Relaxed structures: P63/mmc VP(10-10) on Pmmn RuB2(100)

6 cells of VP(10-10) on 6 of RuB2(100), with [1-210] along [010]; the film is strained by −1.3% and −2.2% in the plane and +1.8% along its normal. The learned potential PET-MAD placed the film on the substrate, for up to three pairs of terminations. DFT then relaxed up to 6 Å on each side of the interface, with the rest of the substrate held and the rest of the film rigid, and the same atoms of each slab alone.

The interface (96 B, 60 P, 48 Ru and 60 V atoms), relaxed in r2SCAN+rVV10:
264
Lattice="0 9.2898 0 -12.1131 0 0 0 0 38.4" pbc="T T F"
Ru -8.657 0.003 7.226
Ru -4.619 0.003 7.226
Ru -0.581 0.003 7.226
B -10.629 0.85 7.16
B -6.591 0.85 7.16
B -2.553 0.85 7.16
B -10.626 3.806 7.163
B -6.588 3.806 7.163
B -2.551 3.806 7.163
Ru -8.657 4.648 7.226
Ru -4.619 4.648 7.226
Ru -0.581 4.648 7.226
B -10.629 5.495 7.16
B -6.591 5.495 7.16
B -2.553 5.495 7.16
B -10.626 8.451 7.163
B -6.588 8.451 7.163
B -2.551 8.451 7.163
Ru -11.458 2.326 8.415
Ru -7.42 2.326 8.415
Ru -3.382 2.326 8.415
Ru -11.458 6.971 8.415
Ru -7.42 6.971 8.415
Ru -3.382 6.971 8.415
B -9.495 1.426 8.454
B -5.457 1.426 8.454
B -1.419 1.426 8.454
B -9.493 3.224 8.451
B -5.455 3.224 8.451
B -1.418 3.224 8.451
B -9.495 6.071 8.454
B -5.457 6.071 8.454
B -1.419 6.071 8.454
B -9.493 7.868 8.451
B -5.455 7.868 8.451
B -1.418 7.868 8.451
B -10.62 0.909 9.906
B -6.582 0.909 9.906
B -2.544 0.909 9.906
B -10.619 3.738 9.908
B -6.581 3.738 9.908
B -2.543 3.738 9.908
B -10.62 5.554 9.906
B -6.582 5.554 9.906
B -2.544 5.554 9.906
B -10.619 8.383 9.908
B -6.581 8.383 9.908
B -2.543 8.383 9.908
Ru -8.664 0.003 9.971
Ru -4.627 0.003 9.971
Ru -0.589 0.003 9.971
Ru -8.664 4.648 9.971
Ru -4.627 4.648 9.971
Ru -0.589 4.648 9.971
B -9.535 1.41 11.347
B -5.497 1.41 11.347
B -1.46 1.41 11.347
Ru -11.495 2.324 11.335
Ru -7.457 2.324 11.335
Ru -3.42 2.324 11.335
B -9.533 3.237 11.345
B -5.495 3.237 11.345
B -1.458 3.237 11.345
B -9.535 6.054 11.347
B -5.497 6.054 11.347
B -1.46 6.054 11.347
Ru -11.495 6.969 11.335
Ru -7.457 6.969 11.335
Ru -3.42 6.969 11.335
B -9.533 7.882 11.345
B -5.495 7.882 11.345
B -1.458 7.882 11.345
Ru -8.681 -0.001 12.795
B -10.652 0.91 12.768
B -6.604 0.916 12.774
B -2.576 0.913 12.782
B -10.639 3.736 12.786
B -6.605 3.731 12.773
B -2.565 3.732 12.793
Ru -8.677 4.647 12.814
Ru -4.642 4.643 12.787
Ru -0.608 4.651 12.843
B -10.635 5.568 12.796
B -6.601 5.559 12.774
B -2.567 5.568 12.807
B -10.646 8.367 12.787
B -6.605 8.373 12.775
B -2.572 8.358 12.794
Ru -4.644 9.287 12.809
Ru -0.619 9.289 12.782
Ru -11.516 2.34 14.132
Ru -7.47 2.326 14.133
Ru -7.472 6.958 14.138
B -9.552 1.439 14.184
B -5.507 1.416 14.224
B -1.488 1.414 14.224
Ru -3.44 2.324 14.183
B -5.511 3.244 14.22
B -5.523 6.047 14.233
Ru -11.501 6.953 14.172
Ru -3.45 6.953 14.236
B -9.537 7.865 14.231
B -5.528 7.882 14.225
B -1.485 7.854 14.232
B -1.49 3.243 14.262
B -9.556 3.262 14.265
B -9.549 6.04 14.274
B -1.48 6.032 14.29
B -10.707 0.879 15.554
B -6.623 0.932 15.623
B -6.624 3.76 15.611
B -10.647 8.388 15.643
B -6.652 8.395 15.642
Ru -0.641 9.258 15.603
Ru -8.714 0.029 15.682
B -2.608 0.868 15.652
B -10.635 3.732 15.732
B -2.65 3.711 15.732
Ru -4.673 4.673 15.668
B -6.652 5.57 15.684
B -2.613 8.345 15.684
Ru -4.681 9.282 15.706
Ru -0.637 4.618 15.816
Ru -8.741 4.674 15.804
B -10.659 5.556 15.76
B -2.612 5.559 15.761
B -9.591 1.47 16.834
Ru -11.594 2.22 16.847
Ru -7.608 2.37 16.859
Ru -11.55 7.046 16.904
Ru -7.707 7.03 16.877
Ru -3.515 2.207 16.996
B -1.562 1.325 17.11
B -5.558 1.451 17.134
B -1.628 3.106 17.09
B -5.523 3.248 17.111
B -5.577 6.055 17.104
Ru -3.538 6.983 17.12
B -5.575 7.908 17.09
B -1.574 7.96 17.127
B -1.593 6.022 17.242
B -9.659 3.107 17.336
B -9.658 6.104 17.312
B -9.653 7.99 17.251
P -0.611 4.323 18.272
P -6.663 4.086 18.499
P -6.78 1.141 18.656
P -0.405 1.094 18.686
P -6.571 7.302 18.748
P -0.628 7.299 18.785
V -5.058 8.958 19.064
V -2.137 8.89 19.239
V -2.041 2.712 19.304
V -8.164 5.727 19.315
V -5.055 5.671 19.315
V -8.239 8.774 19.299
V -5.129 2.639 19.409
V -11.084 2.777 19.376
V -2.174 5.74 19.381
V -11.165 5.782 19.417
V -11.096 8.725 19.384
V -8.253 2.701 19.485
P -3.578 1.165 20.228
P -3.643 7.345 20.223
P -9.686 1.066 20.31
P -3.59 4.145 20.296
P -9.662 4.311 20.34
P -9.635 7.229 20.34
P -6.631 8.856 21.128
P -6.644 2.654 21.225
P -0.553 2.675 21.182
P -6.594 5.735 21.153
P -0.607 5.753 21.187
P -0.582 8.847 21.163
V -11.175 1.095 22.121
V -8.152 1.095 22.108
V -5.11 1.109 22.092
V -2.084 1.113 22.085
V -11.176 4.225 22.118
V -8.144 4.212 22.116
V -5.109 4.191 22.123
V -2.093 4.2 22.126
V -11.179 7.299 22.111
V -8.118 7.305 22.101
V -5.116 7.305 22.089
V -2.113 7.311 22.091
P -3.608 8.86 23.039
P -3.596 2.646 23.052
P -9.664 2.66 23.052
P -9.649 5.765 23.061
P -3.609 5.758 23.056
P -9.655 8.834 23.053
P -6.631 1.108 23.94
P -0.575 1.108 23.94
P -6.631 4.205 23.94
P -0.575 4.205 23.94
P -6.631 7.302 23.94
P -0.575 7.302 23.94
V -11.173 2.658 24.878
V -8.145 2.657 24.878
V -5.117 2.658 24.878
V -2.088 2.657 24.878
V -11.173 5.754 24.878
V -8.145 5.754 24.878
V -5.117 5.754 24.878
V -2.088 5.754 24.878
V -11.173 8.851 24.878
V -8.145 8.85 24.878
V -5.117 8.851 24.878
V -2.088 8.85 24.878
P -9.66 1.109 25.815
P -3.603 1.109 25.815
P -9.66 4.205 25.815
P -3.603 4.205 25.815
P -9.66 7.302 25.815
P -3.603 7.302 25.815
P -6.631 2.656 26.691
P -0.574 2.656 26.691
P -6.631 5.753 26.691
P -0.574 5.753 26.691
P -6.631 8.849 26.691
P -0.574 8.849 26.691
V -11.193 1.107 27.625
V -8.127 1.107 27.626
V -5.136 1.107 27.625
V -2.07 1.107 27.626
V -11.193 4.204 27.625
V -8.127 4.204 27.626
V -5.136 4.204 27.625
V -2.07 4.204 27.626
V -11.193 7.3 27.625
V -8.127 7.301 27.626
V -5.136 7.3 27.625
V -2.07 7.301 27.626
P -9.658 2.656 28.495
P -3.602 2.656 28.495
P -9.658 5.752 28.495
P -3.602 5.752 28.495
P -9.658 8.849 28.495
P -3.602 8.849 28.495
P -6.63 1.106 29.532
P -0.573 1.106 29.532
P -6.63 4.203 29.532
P -0.573 4.203 29.532
P -6.63 7.3 29.532
P -0.573 7.3 29.532
V -11.082 2.653 30.275
V -8.235 2.654 30.276
V -5.026 2.653 30.275
V -2.178 2.654 30.276
V -11.082 5.75 30.275
V -5.026 5.75 30.275
V -8.235 5.751 30.276
V -2.178 5.751 30.276
V -11.082 8.847 30.275
V -8.235 8.847 30.276
V -5.026 8.847 30.275
V -2.178 8.847 30.276
P -9.659 1.108 31.382
P -3.602 1.108 31.382
P -9.659 4.205 31.382
P -3.602 4.205 31.382
P -9.659 7.302 31.382
P -3.602 7.302 31.382

The strained slab of P63/mmc VP(10-10) alone (60 P and 60 V atoms), relaxed in r2SCAN+rVV10:
120
Lattice="0 9.2898 0 -12.1131 0 0 0 0 26.88" pbc="T T F"
P -6.691 0.795 6.938
P -0.634 0.795 6.938
P -6.691 3.892 6.938
P -0.634 3.892 6.938
P -6.691 6.989 6.938
P -0.634 6.989 6.939
V -11.291 2.343 7.995
V -8.147 2.343 7.995
V -5.234 2.344 7.995
V -2.09 2.344 7.995
V -11.291 5.44 7.995
V -8.147 5.44 7.995
V -5.234 5.44 7.995
V -2.09 5.44 7.995
V -11.291 8.537 7.995
V -8.147 8.537 7.995
V -5.234 8.537 7.995
V -2.09 8.537 7.995
P -9.719 0.795 8.8
P -3.662 0.795 8.8
P -9.719 3.892 8.8
P -3.662 3.892 8.8
P -9.719 6.988 8.8
P -3.662 6.988 8.8
P -6.691 2.344 9.759
P -0.634 2.344 9.759
P -6.691 5.44 9.759
P -0.634 5.44 9.759
P -6.691 8.537 9.759
P -0.634 8.537 9.759
V -11.219 0.795 10.674
V -8.219 0.795 10.674
V -5.162 0.795 10.674
V -2.163 0.795 10.674
V -11.218 3.892 10.674
V -8.219 3.892 10.674
V -5.162 3.892 10.674
V -2.163 3.892 10.674
V -11.218 6.989 10.674
V -8.219 6.989 10.674
V -5.162 6.989 10.674
V -2.163 6.989 10.674
P -9.719 2.344 11.609
P -3.662 2.344 11.609
P -9.719 5.44 11.609
P -3.662 5.44 11.609
P -9.719 8.537 11.609
P -3.662 8.537 11.609
P -6.691 0.795 12.503
P -0.634 0.795 12.503
P -6.691 3.892 12.503
P -0.634 3.892 12.503
P -6.691 6.989 12.503
P -0.634 6.989 12.503
V -11.233 2.345 13.44
V -8.204 2.344 13.441
V -5.176 2.345 13.44
V -2.148 2.344 13.441
V -11.233 5.441 13.44
V -8.204 5.441 13.441
V -5.176 5.441 13.44
V -2.148 5.441 13.441
V -11.233 8.538 13.44
V -8.204 8.537 13.441
V -5.176 8.538 13.44
V -2.148 8.537 13.441
P -9.72 0.796 14.378
P -3.663 0.796 14.378
P -9.72 3.892 14.378
P -3.663 3.892 14.378
P -9.72 6.989 14.378
P -3.663 6.989 14.378
P -6.69 2.343 15.254
P -0.634 2.343 15.254
P -6.69 5.44 15.254
P -0.634 5.44 15.254
P -6.69 8.536 15.254
P -0.634 8.536 15.254
V -11.252 0.794 16.188
V -8.186 0.794 16.189
V -5.196 0.794 16.188
V -2.13 0.794 16.189
V -11.252 3.891 16.188
V -8.186 3.891 16.189
V -5.196 3.891 16.188
V -2.13 3.891 16.189
V -11.252 6.987 16.188
V -8.186 6.988 16.189
V -5.196 6.987 16.188
V -2.13 6.988 16.189
P -9.718 2.343 17.058
P -3.662 2.343 17.058
P -9.718 5.439 17.058
P -3.662 5.439 17.058
P -9.718 8.536 17.058
P -3.662 8.536 17.058
P -6.69 0.793 18.095
P -0.633 0.793 18.095
P -6.69 3.89 18.095
P -0.633 3.89 18.095
P -6.69 6.987 18.095
P -0.633 6.987 18.095
V -11.142 2.34 18.838
V -8.294 2.341 18.84
V -5.085 2.34 18.838
V -2.238 2.341 18.84
V -11.142 5.437 18.838
V -8.294 5.438 18.84
V -5.085 5.437 18.838
V -2.238 5.438 18.84
V -11.142 8.534 18.838
V -8.294 8.534 18.84
V -5.085 8.534 18.838
V -2.238 8.534 18.84
P -9.718 0.795 19.945
P -3.662 0.795 19.945
P -9.718 3.892 19.945
P -3.662 3.892 19.945
P -9.718 6.989 19.945
P -3.662 6.989 19.945
